Relaxed crystal structures

SrLa4Al4TiO15 (Pmma), relaxed in r2SCAN:
{"group": "Pmma", "cell": {"a": 5.381, "b": 3.819, "c": 26.957}, "sites": [["Sr", "2e", 0.25, 0, 0.053], ["La", "2e", 0.25, 0, 0.2522], ["La", "2e", 0.25, 0, 0.4505], ["La", "2e", 0.25, 0, 0.6484], ["La", "2e", 0.25, 0, 0.8455], ["Al", "2f", 0.25, 0.5, 0.1535], ["Al", "2f", 0.25, 0.5, 0.3515], ["Al", "2f", 0.25, 0.5, 0.5495], ["Al", "2f", 0.25, 0.5, 0.7473], ["Ti", "2f", 0.25, 0.5, 0.9479], ["O", "2b", 0, 0.5, 0], ["O", "2d", 0, 0.5, 0.5], ["O", "2e", 0.25, 0, 0.155], ["O", "2e", 0.25, 0, 0.3517], ["O", "2e", 0.25, 0, 0.5495], ["O", "2e", 0.25, 0, 0.7476], ["O", "2e", 0.25, 0, 0.9464], ["O", "4j", -0.0001, 0.5, 0.401], ["O", "4j", -0.0001, 0.5, 0.698], ["O", "4j", 0.0015, 0.5, 0.7971], ["O", "4j", 0.0006, 0.5, 0.8958]]}

CsAlTiO4 (Imm2), relaxed in r2SCAN:
{"group": "Imm2", "cell": {"a": 5.753, "b": 8.971, "c": 9.985}, "sites": [["Cs", "2a", 0, 0, 0], ["Cs", "2b", 0, 0.5, 0.0989], ["Al", "4d", 0, 0.187, 0.3726], ["Ti", "4d", 0, 0.2961, 0.7126], ["O", "2a", 0, 0, 0.3426], ["O", "2b", 0, 0.5, 0.704], ["O", "4d", 0, 0.2258, 0.5451], ["O", "8e", 0.2468, 0.2728, 0.3]]}

KAlTi3O8 (Cm), relaxed in r2SCAN:
{"group": "Cm", "cell": {"a": 14.075, "b": 2.947, "c": 9.967, "beta": 134.84}, "sites": [["K", "2a", 0, 0, 0], ["Al", "2a", 0.1443, 0, 0.8124], ["Ti", "2a", 0.3328, 0, 0.487], ["Ti", "2a", 0.659, 0, 0.5204], ["Ti", "2a", 0.835, 0, 0.1646], ["O", "2a", 0.0358, 0, 0.3697], ["O", "2a", 0.2935, 0, 0.6447], ["O", "2a", 0.3277, 0, 0.2877], ["O", "2a", 0.3372, 0, 0.0375], ["O", "2a", 0.6485, 0, 0.9449], ["O", "2a", 0.6572, 0, 0.7035], ["O", "2a", 0.702, 0, 0.3589], ["O", "2a", 0.9584, 0, 0.6259]]}

RbAlTi3O8 (Cm), relaxed in r2SCAN:
{"group": "Cm", "cell": {"a": 14.151, "b": 2.962, "c": 10.015, "beta": 134.81}, "sites": [["Rb", "2a", 0, 0, 0], ["Al", "2a", 0.1464, 0, 0.8112], ["Ti", "2a", 0.3352, 0, 0.4891], ["Ti", "2a", 0.6585, 0, 0.5168], ["Ti", "2a", 0.8345, 0, 0.164], ["O", "2a", 0.0359, 0, 0.3675], ["O", "2a", 0.292, 0, 0.6401], ["O", "2a", 0.3276, 0, 0.2872], ["O", "2a", 0.3372, 0, 0.0386], ["O", "2a", 0.6506, 0, 0.9427], ["O", "2a", 0.6593, 0, 0.7024], ["O", "2a", 0.7058, 0, 0.3624], ["O", "2a", 0.9607, 0, 0.6266]]}

LiAlTiO4 (Imma), relaxed in r2SCAN:
{"group": "Imma", "cell": {"a": 5.684, "b": 5.874, "c": 8.179}, "sites": [["Li", "4e", 0, 0.25, 0.632], ["Al", "4c", 0.25, 0.25, 0.25], ["Ti", "4a", 0, 0, 0], ["O", "8h", 0, 0.0337, 0.2375], ["O", "8i", 0.2293, 0.25, 0.0124]]}

NaAlTi3O8 (Cm), relaxed in r2SCAN:
{"group": "Cm", "cell": {"a": 12.122, "b": 3.763, "c": 6.439, "beta": 108.09}, "sites": [["Na", "2a", 0, 0, 0], ["Al", "2a", 0.3135, 0, 0.7472], ["Ti", "2a", 0.4131, 0, 0.3331], ["Ti", "2a", 0.6197, 0, 0.7559], ["Ti", "2a", 0.7183, 0, 0.3516], ["O", "2a", 0.1581, 0, 0.7635], ["O", "2a", 0.2537, 0, 0.4129], ["O", "2a", 0.386, 0, 0.0453], ["O", "2a", 0.4606, 0, 0.6966], ["O", "2a", 0.5748, 0, 0.4218], ["O", "2a", 0.6445, 0, 0.0649], ["O", "2a", 0.7863, 0, 0.7093], ["O", "2a", 0.8791, 0, 0.3447]]}

BaAl2Ti2O8 (P-3), relaxed in r2SCAN:
{"group": "P-3", "cell": {"a": 5.543, "c": 7.996}, "sites": [["Ba", "1a", 0, 0, 0], ["Al", "2d", "1/3", "2/3", 0.2791], ["Ti", "2d", "1/3", "2/3", 0.716], ["O", "2d", "1/3", "2/3", 0.4961], ["O", "6g", 0.0062, 0.4122, 0.2012]]}

KAlTiO4 (P31c), relaxed in r2SCAN:
{"group": "P31c", "cell": {"a": 5.357, "c": 9.22}, "sites": [["K", "2a", 0, 0, 0], ["Al", "2b", "1/3", "2/3", 0.1813], ["Ti", "2b", "1/3", "2/3", 0.7968], ["O", "2b", "1/3", "2/3", 0.9918], ["O", "6c", 0.0062, 0.371, 0.2376]]}

Ti3Al2O (P4132), relaxed in r2SCAN:
{"group": "P4_132", "cell": {"a": 6.885}, "sites": [["Ti", "12d", 0.125, 0.2073, 0.4573], ["Al", "8c", 0.0719, 0.0719, 0.0719], ["O", "4a", 0.375, 0.375, 0.375]]}
